Relaxed crystal structures

Cu2CdS2 (P-3m1), relaxed in r2SCAN+rVV10:
{"group": "P-3m1", "cell": {"a": 3.821, "c": 6.481}, "sites": [["Cd", "1a", 0, 0, 0], ["Cu", "2d", "1/3", "2/3", 0.397], ["S", "2d", "1/3", "2/3", 0.7538]]}
